Relaxed surfaces of Mg3CdSe4 (Pmn21)

Miller indices refer to the conventional cell with roughly a = 8.5 Å, b = 7.4 Å, c = 6.9 Å. A slab's termination, or an adsorbate's site, needn't be the most stable one. Unless it was free, the lattice is the bulk crystal's, which may come from another functional.

A (010) slab (4 Cd, 12 Mg and 16 Se atoms), relaxed in r2SCAN:
32
Lattice="6.8882 0 0 0 8.4952 0 0 0 26.6604" pbc="T T F"
Se 6.213 4.248 7.013
Se 6.111 0 7.061
Mg 3.771 0 7.764
Cd 3.827 4.248 7.81
Mg 6.802 2.116 8.289
Mg 6.802 6.379 8.289
Se 2.531 2.08 8.5
Se 2.531 6.415 8.5
Se 5.944 2.169 10.777
Se 5.944 6.326 10.777
Mg 3.369 2.118 10.956
Mg 3.369 6.377 10.956
Cd 6.787 0 12.049
Mg 6.791 4.248 12.03
Se 2.488 4.248 12.083
Se 2.574 0 12.169
Se 6.018 4.248 14.492
Mg 3.347 0 14.63
Se 5.932 0 14.577
Cd 3.343 4.248 14.612
Mg 6.813 2.129 15.705
Mg 6.813 6.366 15.705
Se 2.499 2.078 15.883
Se 2.499 6.417 15.883
Se 5.975 2.168 18.16
Se 5.975 6.327 18.16
Mg 3.358 2.131 18.371
Mg 3.358 6.364 18.371
Cd 0.383 0 18.851
Mg 0.327 4.248 18.896
Se 2.769 0 19.647
Se 2.666 4.248 19.599

A (010) slab (4 Cd, 12 Mg and 16 Se atoms), relaxed in r2SCAN:
32
Lattice="6.8882 0 0 0 8.4952 0 0 0 26.6941" pbc="T T F"
Se 6.099 2.177 7
Se 6.099 6.318 7
Mg 3.771 2.128 7.766
Mg 3.771 6.368 7.766
Cd 6.761 0 8.293
Mg 6.805 4.248 8.302
Se 2.544 4.248 8.416
Se 2.612 0 8.502
Se 6.057 4.248 10.821
Se 5.96 0 10.897
Mg 3.385 0 10.976
Cd 3.397 4.248 10.973
Mg 6.8 2.122 12.073
Mg 6.8 6.373 12.073
Se 2.495 2.077 12.188
Se 2.495 6.418 12.188
Se 5.939 2.171 14.506
Se 5.939 6.324 14.506
Mg 3.356 2.126 14.621
Mg 3.356 6.37 14.621
Cd 6.841 0 15.721
Mg 6.829 4.248 15.718
Se 2.516 4.248 15.797
Se 2.613 0 15.873
Se 6.056 4.248 18.192
Se 5.988 0 18.278
Mg 3.361 0 18.392
Cd 3.317 4.248 18.401
Mg 0.327 2.12 18.928
Mg 0.327 6.375 18.928
Se 2.655 2.071 19.694
Se 2.655 6.424 19.694

A (100) slab (4 Cd, 12 Mg and 16 Se atoms), relaxed in r2SCAN with the first 16 atoms held:
32
Lattice="6.8882 0 0 0 7.3567 0 0 0 29.2951" pbc="T T F"
Cd 0.002 2.454 11.438
Se 2.668 2.462 11.438
Mg 3.441 4.914 11.438
Se 6.018 4.966 11.438
Se 2.572 6.157 13.513
Mg 3.438 1.223 13.56
Se 6.016 1.2 13.61
Mg 6.882 6.133 13.562
Se 2.574 2.39 15.685
Mg 6.885 2.443 15.685
Cd 3.447 4.902 15.685
Se 6.112 4.895 15.685
Mg 3.438 1.223 17.81
Se 6.016 1.2 17.76
Mg 6.882 6.133 17.808
Se 2.572 6.157 17.857
Se 2.638 2.258 7.07
Se 6.182 5.018 7.08
Mg 0.279 2.802 7.645
Cd 3.749 4.486 7.668
Mg 3.407 1.216 9.262
Se 6.009 1.217 9.258
Mg 6.862 6.131 9.263
Se 2.568 6.133 9.359
Se 2.654 2.449 19.929
Se 6.009 4.978 19.931
Cd 6.844 2.433 20.007
Mg 3.404 4.923 20
Mg 3.713 0.864 21.614
Mg 0.261 6.507 21.616
Se 2.642 6.041 22.152
Se 6.082 1.314 22.253

A (110) slab (4 Cd, 12 Mg and 16 Se atoms), relaxed in r2SCAN:
32
Lattice="6.8882 0 0 0 11.2379 0 0 0 24.5724" pbc="T T F"
Se 2.699 8.132 7.052
Se 6.03 5.428 7.576
Cd 0.29 7.708 7.77
Mg 3.673 6.072 8.049
Se 2.59 0.879 8.428
Mg 3.321 9.743 8.933
Mg 0.236 0.617 9.073
Se 5.941 9.625 9.128
Se 2.515 4.77 9.903
Mg 6.806 4.791 9.912
Mg 3.347 2.341 10.342
Se 5.944 2.408 10.398
Se 2.49 8.893 11.28
Mg 6.788 8.804 11.443
Cd 3.366 6.42 11.797
Se 6.042 6.374 11.832
Se 2.598 1.653 12.74
Cd 6.81 1.607 12.775
Mg 3.344 10.46 13.13
Se 5.934 10.372 13.292
Se 2.5 5.619 14.175
Mg 6.791 5.686 14.23
Mg 3.362 3.235 14.66
Se 5.959 3.257 14.669
Se 2.497 9.64 15.445
Mg 3.68 7.41 15.5
Mg 6.765 9.522 15.639
Se 6.034 7.148 16.145
Mg 0.229 1.955 16.524
Cd 3.734 0.319 16.802
Se 2.586 2.599 16.996
Se 6.143 11.133 17.52

A (120) slab (8 Cd, 24 Mg and 32 Se atoms), relaxed in r2SCAN:
64
Lattice="6.8882 0 0 0 18.5147 0 0 0 27.3025" pbc="T T F"
Se 6.064 17.433 7.087
Se 2.602 1.557 7.394
Mg 3.702 17.862 7.691
Mg 0.229 1.013 7.901
Se 6.038 6.193 7.853
Se 2.69 8.904 8.202
Mg 3.681 6.639 8.523
Se 6.148 13.529 8.671
Cd 0.256 8.323 8.762
Mg 6.775 15.966 9.047
Se 2.508 16.16 9.177
Cd 3.758 13.874 9.417
Mg 3.365 2.454 9.639
Se 5.966 2.436 9.671
Mg 6.815 4.866 9.876
Se 2.525 4.877 9.952
Mg 3.39 9.766 10.484
Se 5.979 9.774 10.631
Mg 6.824 12.228 10.735
Se 2.517 12.157 10.936
Se 5.949 16.967 11.346
Mg 3.364 17.09 11.444
Cd 6.813 0.947 11.711
Se 2.601 1.017 11.686
Se 6.05 5.857 12.162
Cd 3.378 5.842 12.294
Se 2.513 8.354 12.486
Mg 6.816 8.297 12.57
Se 5.947 13.175 12.998
Mg 3.371 13.128 13.167
Se 2.498 15.557 13.314
Mg 6.798 15.576 13.341
Mg 3.354 1.964 13.961
Se 5.942 1.983 13.988
Mg 6.816 4.412 14.135
Se 2.503 4.365 14.305
Mg 3.372 9.243 14.733
Se 5.957 9.185 14.816
Cd 6.822 11.698 15.008
Se 2.606 11.683 15.141
Se 6.045 16.523 15.617
Cd 3.369 16.593 15.591
Mg 6.808 0.45 15.859
Se 2.505 0.573 15.957
Se 5.962 5.383 16.367
Mg 3.38 5.312 16.568
Se 2.535 7.766 16.672
Mg 6.834 7.774 16.818
Mg 3.371 12.674 17.426
Se 5.969 12.663 17.35
Se 2.522 15.104 17.632
Mg 6.809 15.086 17.664
Cd 0.314 3.666 17.886
Se 5.952 1.38 18.126
Mg 3.331 1.574 18.256
Cd 3.7 9.217 18.541
Se 2.704 4.011 18.632
Mg 0.237 10.901 18.78
Se 6.134 8.636 19.1
Se 2.594 11.347 19.449
Mg 3.673 16.527 19.402
Mg 0.258 18.193 19.611
Se 6.046 15.983 19.909
Se 2.62 0.107 20.215
